Relaxed structures: amorphous Si75Zn16B9 oxide

A learned potential made each cell by melting and quenching, and DFT then relaxed it at 0 K.

A cell of the glass, with its volume free (B4O66Si27Zn6), relaxed in r2SCAN+rVV10:
103
Lattice="11.3423 0 0 0 11.3423 0 0 0 11.3423" pbc="T T T"
Si 5.639 6.663 0.115
O 7.104 7.28 0.138
O 9.288 2.056 0.179
Si 1.161 5.555 0.23
O 1.302 11.302 0.434
O 6.766 2.629 0.529
Si 2.312 10.026 0.511
O 5.704 5.095 0.599
O 11.296 6.594 0.577
O 1.262 8.775 0.55
Si 1.418 1.544 0.667
O 9.879 8.832 0.934
O 4.663 7.486 1.149
Si 11.323 8.091 1.189
Si 8.915 10.106 1.293
O 2.807 1.949 1.387
Si 6.496 3.977 1.436
Si 9.922 1.63 1.618
O 0.148 1.992 1.595
O 1.891 5.132 1.627
O 3.309 10.047 1.707
O 9.687 0.043 1.909
O 7.955 4.575 1.929
O 7.688 9.633 2.233
B 3.306 1.296 2.495
O 4.594 0.883 2.596
Si 4.603 7.367 2.742
O 9.218 2.469 2.819
O 5.739 3.488 2.786
O 0.034 8.027 2.8
Si 2.593 5.161 3.069
O 4.161 5.805 3.051
Si 8.786 3.986 3.194
O 6.084 7.7 3.322
Zn 6.078 1.704 3.358
O 2.456 0.869 3.526
O 8.776 7.677 3.518
O 3.435 8.2 3.543
Si 7.442 8.593 3.455
Zn 3.751 10.511 3.458
O 10.071 4.915 3.586
O 2.905 3.748 3.746
O 1.802 6.193 4.048
Si 10.303 7.957 4.002
Zn 4.814 4.241 4.347
O 7.798 3.969 4.509
Zn 1.84 2.275 4.565
O 6.847 0.736 4.68
B 10.246 5.476 4.849
Si 2.488 7.481 4.755
O 7.308 9.428 4.822
O 10.41 9.354 4.822
O 10.703 6.743 4.991
O 4.838 10.205 5.059
O 1.491 8.632 5.302
Si 6.408 10.704 5.31
Si 8.138 4.644 5.946
O 3.533 7.094 5.893
Si 0.246 9.466 5.94
O 1.083 2.994 6.049
O 9.749 4.847 5.955
O 7.44 6.145 6.028
Zn 4.498 8.619 6.083
O 5.014 4.434 6.155
O 0.71 11.006 6.206
O 6.577 10.689 6.939
O 7.745 3.769 7.223
O 11.005 8.892 7.33
Si 7.36 7.048 7.371
O 6.063 8.094 7.412
B 1.38 11.252 7.394
Si 1.694 2.695 7.488
O 8.561 8.089 7.479
O 3.308 2.939 7.562
Si 4.335 4.189 7.58
O 1.558 1.125 7.903
Si 5.987 9.662 8.018
O 4.38 9.818 8.076
O 1.858 10.154 8.058
O 3.485 5.411 8.248
Si 9.748 8.823 8.324
Si 7.108 4.329 8.607
O 7.32 5.977 8.608
O 0.942 3.564 8.654
O 5.556 3.919 8.669
O 9.21 10.347 8.726
O 2.813 7.869 8.792
Si 3.004 9.454 8.916
Si 3.365 6.488 9.424
O 6.717 9.916 9.404
O 10.042 7.952 9.628
O 7.66 1.106 9.696
Si 8.021 10.862 9.707
O 7.95 3.717 9.845
B 0.908 3.369 9.996
O 4.85 6.74 10.047
O 3.114 9.937 10.428
O 1.371 2.214 10.544
O 2.338 6.071 10.602
Si 7.904 2.354 10.727
Zn 8.68 7.479 10.696
O 0.415 4.336 10.842
O 8.312 10.527 11.234

A cell of the glass, with its volume free (B2O63Si27Zn6), relaxed in r2SCAN+rVV10:
98
Lattice="10.8275 0 0 0 10.8275 0 0 0 10.8275" pbc="T T T"
O 9.738 10.813 0.144
O 4.316 4.609 0.243
O 5.656 8.334 0.499
O 6.912 1.648 0.648
Zn 2.045 10.63 0.945
O 2.812 6.603 1.006
B 0.751 2.33 1.143
Si 1.365 7.253 1.145
Si 9.903 4.189 1.285
O 3.895 10.188 1.253
O 9.011 2.765 1.363
Si 3.855 5.473 1.502
O 0.565 3.629 1.603
O 6.873 4.214 1.707
Zn 9.714 0.813 1.846
Si 7.397 2.681 1.767
O 1.352 8.774 1.807
O 7.452 6.86 1.913
Si 5.996 7.587 1.875
O 0.993 1.283 2.043
O 5.027 6.339 2.179
O 0.504 6.381 2.208
O 4.278 2.024 2.513
O 9.213 4.998 2.52
O 3.298 4.51 2.648
Si 7.64 5.395 2.577
Zn 4.014 0.218 3.094
O 5.862 8.658 3.081
O 7.265 2.134 3.282
Si 3.892 3.23 3.463
Si 1.23 8.987 3.473
O 9.522 1.073 3.778
Si 0.715 6.282 3.841
O 1.953 10.365 3.781
O 10.461 9.093 3.853
Zn 0.752 1.07 4.062
O 7.168 5.323 4.107
O 1.734 7.567 4.111
O 7.273 10.515 4.159
Si 7.962 1.129 4.369
O 1.051 4.864 4.435
O 8.051 8.106 4.448
Si 6.723 9.032 4.397
O 2.677 2.786 4.469
O 5.07 3.751 4.476
O 10.16 6.641 4.684
O 4.405 0.076 4.908
Si 9.586 8.143 4.872
Si 5.982 4.897 5.125
O 5.063 6.202 5.47
Zn 10.642 4.414 5.698
O 5.883 8.711 5.728
O 7.564 1.508 5.92
O 1.024 1.809 5.939
Si 2.418 2.689 6.049
Si 4.139 0.346 6.435
O 9.947 0.356 6.374
O 9.791 8.589 6.408
O 6.712 4.44 6.509
Si 5.368 7.407 6.528
O 9.745 3.152 6.621
O 3.553 1.853 6.767
Si 10.502 1.78 6.936
O 1.99 4.036 6.897
O 3.118 10.169 7.23
O 5.518 0.344 7.273
Si 7.065 0.703 7.278
Si 9.465 9.914 7.272
O 4.061 7.745 7.38
O 7.859 10.11 7.367
O 6.527 6.852 7.527
Si 6.733 5.281 7.908
Si 3.138 8.843 8.144
B 2.348 4.453 8.181
O 1.651 8.173 8.18
O 10.796 1.545 8.476
O 10.359 6.38 8.489
O 7.287 1.463 8.732
O 1.981 5.65 8.692
O 10.127 9.938 8.735
O 5.486 4.761 8.782
O 8.085 5.143 8.757
O 3.113 3.629 8.918
Si 0.999 6.907 8.921
Si 9.164 6.028 9.584
O 3.737 9.02 9.648
Si 4.517 3.85 9.677
Si 0.103 0.58 9.817
O 5.067 2.362 9.86
Si 6.269 1.32 10.018
O 1.458 10.583 10.024
O 5.748 10.632 10.139
O 8.609 7.386 10.206
Zn 9.306 9.057 10.285
O 0.763 7.342 10.492
O 0.432 2.034 10.71
O 9.743 4.988 10.73
Si 4.723 9.572 10.81

A cell of the glass, with its volume free (B4O65Si27Zn5), relaxed in r2SCAN+rVV10:
101
Lattice="11.3255 0 0 0 11.3255 0 0 0 11.3255" pbc="T T T"
O 6.835 10.714 0.411
O 4.1 2.573 0.591
O 11.274 4.582 0.56
O 7.455 7.965 0.622
O 0.708 10.174 0.609
O 6.682 2.744 0.653
Si 9.753 4.567 1.144
Si 1.309 3.959 1.157
Si 6.595 9.121 1.196
O 4.992 9.068 1.257
O 1.108 2.388 1.547
Si 5.347 2.88 1.531
B 7.467 11.126 1.732
O 9.66 3.112 1.911
O 9.507 5.918 1.945
Zn 10.329 7.546 1.872
O 8.071 0.94 1.96
O 5.43 4.359 2.238
Si 0.997 9.861 2.183
O 2.511 9.224 2.289
O 1.752 4.825 2.495
O 7.3 9.985 2.455
Si 4.076 9.43 2.557
O 5.387 1.81 2.765
Si 8.652 2.227 2.8
O 11.261 8.835 2.769
O 0.954 0.01 2.888
Si 1.333 1.577 2.931
O 4.33 10.913 3.062
O 2.879 1.751 3.287
O 7.587 3.298 3.303
Si 6.383 4.322 3.556
Si 4.259 1.058 3.672
O 4.79 8.505 3.667
O 3.456 6.354 3.869
Si 2.262 5.268 3.967
O 9.365 1.553 4.072
O 0.506 2.359 4.075
O 6.966 5.742 4.08
Si 4.177 7.506 4.74
O 5.512 3.705 4.757
O 2.843 4.018 4.8
Si 10.547 2.124 5.006
O 1.151 5.964 4.976
O 4.37 0.966 5.3
Si 6.795 6.244 5.619
O 3.124 8.344 5.643
O 10.117 3.535 5.693
O 5.342 6.963 5.711
O 8.049 7.107 6.117
O 10.892 1.039 6.155
Si 5.877 3.553 6.325
Si 2.96 3.64 6.368
B 3.667 1.219 6.464
O 2.556 2.067 6.467
Si 1.115 5.918 6.605
O 6.711 2.267 6.681
O 6.693 4.97 6.664
O 4.43 3.699 7.036
O 10.968 5.589 7.147
Si 10.304 4.106 7.228
O 2.104 4.766 7.151
Si 2.74 8.516 7.196
O 1.493 7.36 7.342
O 9.491 8.989 7.372
Si 8.252 7.988 7.498
O 1.818 9.828 7.473
O 4.074 0.707 7.657
Si 11.063 1.374 7.728
O 6.765 8.664 7.69
Zn 11.255 8.721 7.724
O 11.299 2.974 7.911
Zn 7.95 2.575 7.996
O 8.951 4.203 8.034
O 4.04 8.375 8.111
O 9.532 1.112 8.347
O 0.751 0.434 8.475
Zn 7.203 5.378 8.724
Si 5.57 8.135 8.701
O 8.514 6.967 8.773
B 1.506 10.573 8.765
Si 3.669 0.773 9.242
O 5.791 6.643 9.159
O 7.541 11.212 9.313
O 0.574 9.537 9.425
O 6.908 3.555 9.471
O 2.658 10.876 9.535
Si 8.956 0.549 9.765
O 3.115 2.216 9.774
O 5.731 9.285 9.903
O 5.061 0.524 10.061
Si 6.231 10.782 10.134
Zn 8.612 7.547 10.546
O 9.874 10.828 10.541
O 8.663 1.877 10.625
Si 7.699 3.194 10.815
Si 11.017 9.677 10.803
B 3.198 2.924 10.945
O 2.352 3.963 11.237
O 10.285 8.29 11.212
O 8.637 4.453 11.265

A cell of the glass, with its volume free (B4O66Si27Zn6), relaxed in r2SCAN+rVV10:
103
Lattice="11.7024 0 0 0 11.7024 0 0 0 11.7024" pbc="T T T"
O 8.542 1.333 0.203
Si 0.098 6.647 0.162
Si 2.163 4.616 0.297
Si 1.039 9.559 0.425
O 7.422 10.641 0.416
O 3.709 5.078 0.544
O 2.655 9.727 0.453
Zn 3.468 11.525 0.517
O 1.801 0.997 0.618
O 0.607 8.051 0.81
Si 7.088 7.42 0.948
O 6 8.665 1.014
O 10.961 1.424 1.244
O 6.155 6.122 1.182
O 5.173 2.601 1.31
O 11.186 5.77 1.372
O 0.383 10.66 1.441
Zn 3.912 8.744 1.479
Si 6.34 10.208 1.516
Si 0.579 0.575 1.606
O 4.834 10.767 1.617
O 1.415 4.443 1.746
Si 4.616 5.791 1.731
O 8.153 7.965 2.048
B 0.173 4.846 2.112
O 3.907 7.107 2.276
Si 4.564 3.055 2.74
O 3.004 2.624 2.858
O 4.779 4.642 2.883
O 7.121 10.433 2.913
O 0.99 0.898 3.128
O 11.27 4.345 3.224
O 9.258 6.125 3.224
O 8.78 3.476 3.492
Si 8.633 7.562 3.536
Si 9.785 4.722 3.764
Si 2.187 1.658 3.886
O 5.316 2.221 3.913
O 8.194 0.937 4.067
Si 7.315 11.313 4.237
O 3.306 0.54 4.335
O 9.68 8.626 4.252
O 7.34 7.503 4.492
Si 8.518 2.407 4.723
Si 4.753 1.042 4.873
O 5.823 11.52 4.867
O 1.63 2.437 5.168
O 8.015 10.326 5.335
O 9.871 5.004 5.364
O 9.977 2.413 5.541
Si 9.422 9.522 5.592
O 7.391 2.874 5.73
O 5.897 5.676 5.734
Si 6.617 7.09 5.888
O 10.521 10.646 6.021
O 2.746 4.627 6.218
O 4.556 1.592 6.367
Si 1.687 3.47 6.431
Si 10.322 3.797 6.355
O 5.828 8.336 6.505
Zn 4.508 4.746 6.587
O 0.163 3.966 6.707
Zn 7.42 4.474 6.744
Zn 6.351 10.036 6.744
O 9.133 8.605 6.89
O 7.841 6.623 6.968
Si 10.694 11.456 7.447
O 6.75 11.639 7.466
O 0.364 0.593 7.615
B 4.145 1.197 7.611
O 9.339 4.055 7.632
B 8.677 7.523 7.595
O 9.381 0.712 7.735
O 3.064 0.366 7.837
O 2.026 2.656 7.795
O 5.839 4.153 7.934
Si 7.858 0.626 8.348
Si 1.716 1.171 8.353
O 10.691 10.3 8.572
O 4.822 1.731 8.661
O 7.446 2.188 8.786
Si 5.927 2.888 8.903
O 8.967 7.364 8.899
Zn 9.56 3.178 9.186
O 7.982 11.536 9.761
O 1.578 1.22 9.947
Si 10.735 10.315 10.177
Si 9.268 7.706 10.445
O 5.641 3.311 10.459
O 0.51 9.826 10.622
O 10.389 2.763 10.697
O 9.616 9.265 10.707
O 10.518 0.087 10.759
O 10.589 6.85 10.818
O 3.681 1.461 11.133
B 2.213 1.834 11.086
Si 7.534 0.269 11.244
O 6.057 0.878 11.243
O 2.061 3.238 11.197
O 1.346 5.819 11.227
O 7.929 7.298 11.272
Si 5.115 2.163 11.474
Si 10.128 1.447 11.559

A cell of the glass, with its volume free (B2O63Si27Zn6), relaxed in r2SCAN+rVV10:
98
Lattice="11.1711 0 0 0 11.1711 0 0 0 11.1711" pbc="T T T"
B 4.825 2.001 0.003
O 6.16 2.553 0.174
O 8.29 8.653 0.272
O 3.978 9.871 0.325
O 1.846 8.404 0.424
O 10.758 9.353 0.357
O 2.389 5.543 0.524
O 8.818 0.137 0.701
O 0.25 3.066 0.708
O 5.831 8.347 0.936
Si 9.281 9.73 0.86
O 4.134 1.542 1.022
O 8.256 3.14 0.95
B 6.966 2.855 1.299
Si 0.872 9.469 1.328
Zn 1.715 4.079 1.562
O 1.455 10.925 1.561
Si 4.7 9.235 1.664
Zn 9.939 3.265 2.198
Si 9.138 0.362 2.326
O 3.603 8.387 2.519
O 9.449 9.909 2.511
O 6.455 2.856 2.584
O 5.441 10.297 2.628
O 10.345 1.343 2.663
Zn 4.566 2.102 2.737
O 0.893 8.743 2.773
O 3.231 3.521 2.871
O 0.18 4.502 2.858
Zn 0.801 0.402 3.196
O 7.836 0.732 3.155
O 1.841 6.48 3.252
Si 2.236 8.027 3.36
Si 7.299 2.069 3.937
O 8.598 3.102 3.867
Si 0.861 5.404 3.994
O 5.731 1.221 4.205
Si 5.767 10.732 4.172
Si 3.373 4.252 4.307
O 4.225 5.652 4.288
O 7.087 10.042 4.804
O 1.906 4.534 4.894
O 2.444 8.568 4.867
O 0.63 0.47 5.022
O 11.045 6.106 5.043
O 4.473 10.278 5.029
O 6.595 6.057 5.209
O 4.149 3.275 5.366
O 8.471 7.845 5.426
Zn 9.559 2.779 5.469
Si 5.037 6.239 5.564
O 7.603 1.883 5.717
Si 3.723 9.043 5.744
O 9.674 10.153 5.687
Si 8.24 9.403 5.762
O 4.731 7.792 5.876
Si 7.853 6.512 6.109
O 8.89 5.291 6.163
Si 10.934 11.05 6.207
Si 10.516 5.244 6.326
O 10.871 3.691 6.355
Si 4.486 3.74 6.9
O 4.665 5.348 6.873
O 10.175 1.081 7.073
Si 6.982 1.898 7.239
O 3.231 9.557 7.183
O 5.835 2.979 7.334
O 7.662 9.439 7.277
O 0.712 10.346 7.343
O 11.012 6.044 7.639
O 7.397 6.799 7.626
O 6.474 0.47 7.845
O 3.319 3.38 7.93
O 2.718 0.862 8.045
Si 2.196 10.512 7.967
O 8.237 2.269 8.289
Si 9.494 1.21 8.543
Si 7.331 10.406 8.506
Si 3.04 2.169 8.961
O 8.77 11.007 9.016
Si 7.677 6.165 9.095
O 7.283 4.643 9.15
Si 10.72 5.86 9.213
O 9.243 6.417 9.543
O 2.21 9.993 9.508
O 10.828 4.299 9.626
O 10.419 1.771 9.713
O 6.569 9.661 9.735
O 1.752 2.586 9.821
O 4.373 1.983 9.867
O 0.681 6.724 9.984
O 3.292 7.546 10.006
O 6.749 7.032 10.101
Zn 7.82 3.283 10.206
Si 0.252 2.938 10.288
Si 2.991 9.068 10.527
Si 2.05 6.773 10.812
Si 6.816 8.44 10.826

A cell of the glass, with its volume free (B4O65Si27Zn5), relaxed in r2SCAN+rVV10:
101
Lattice="11.4518 0 0 0 11.4518 0 0 0 11.4518" pbc="T T T"
O 6.623 0.507 0.076
O 5.115 9.759 0.178
O 7.641 3.896 0.29
Si 8.162 0.724 0.418
Si 5.178 11.327 0.43
O 0.724 4.363 0.551
Si 8.4 6.964 0.604
O 0.787 7.924 0.587
O 9.318 8.287 0.773
O 8.897 10.822 0.837
Zn 5.983 8.747 1.413
O 8.337 1.787 1.644
Si 4.568 3.556 1.557
O 3.039 7.1 1.579
Si 7.534 3.195 1.745
B 0.061 3.975 1.663
Si 8.968 9.508 1.775
Si 1.667 7.888 1.91
O 4.892 0.177 2.02
O 5.981 2.944 2.032
O 7.788 6.498 1.992
O 3.522 2.45 2.126
O 10.526 4.78 2.182
O 0.372 2.783 2.284
O 4.385 4.992 2.271
O 2.005 9.417 2.328
O 7.568 9.202 2.554
Si 4.081 6.513 2.664
O 5.315 7.524 2.742
O 10.23 9.728 2.782
Si 3.97 1.112 2.947
O 8.103 4.027 2.99
O 0.991 7.092 3.167
O 2.614 0.295 3.334
Si 9.559 4.511 3.466
Zn 7.102 7.387 3.549
O 10.755 0.748 3.624
Si 11.324 2.246 3.741
Si 2.219 10.235 3.697
Si 10.675 10.648 4.02
O 3.373 6.58 4.173
O 10.19 3.259 4.295
O 4.734 1.398 4.387
O 9.436 5.831 4.382
Si 1.726 6.44 4.478
O 0.745 10.216 4.511
O 1.389 4.852 4.581
O 1.087 2.281 4.828
O 3.531 3.367 4.759
O 3.143 9.493 4.78
O 9.643 10.397 5.232
B 4.28 2.323 5.281
Si 2.008 3.536 5.263
O 6.093 7.445 5.478
Zn 4.291 8.116 5.572
O 1.388 7.135 5.845
Si 9.67 6.282 5.936
O 10.109 7.868 5.855
Zn 1.62 8.961 6.059
Si 9.385 9.242 6.332
O 4.406 2.249 6.648
O 8.186 6.316 6.608
O 7.832 8.949 6.634
O 10.637 5.296 6.683
Si 7.091 7.495 6.778
O 2.125 3.523 6.913
O 3.475 8.498 7.319
O 10.048 9.772 7.685
Si 3.379 2.841 7.799
Zn 0.198 4.566 7.921
O 1.237 9.686 7.871
O 6.467 7.335 8.271
Si 2.734 9.147 8.557
O 2.926 1.583 8.689
Si 11.257 9.943 8.687
O 4.068 3.936 8.762
O 3.383 10.496 9.134
O 11.168 11.447 9.235
O 0.975 3.831 9.354
O 7.576 5.197 9.436
Si 6.593 6.491 9.661
Si 3.032 0.454 9.847
O 2.247 8.182 9.769
O 11.179 8.832 9.844
O 9.638 3.54 10.022
O 5.13 5.954 10.058
O 0.404 6.267 10.064
B 0.341 0.753 10.192
Si 4.127 4.707 10.201
B 9.864 2.232 10.397
Si 0.81 7.786 10.44
O 8.821 1.377 10.544
Si 1.157 4.881 10.543
O 1.598 0.434 10.605
Si 8.541 4.588 10.592
O 2.712 5.312 10.643
O 11.141 1.835 10.682
O 4.143 0.729 10.963
O 7.173 7.33 10.952
O 9.292 5.844 11.278
O 4.56 3.701 11.399
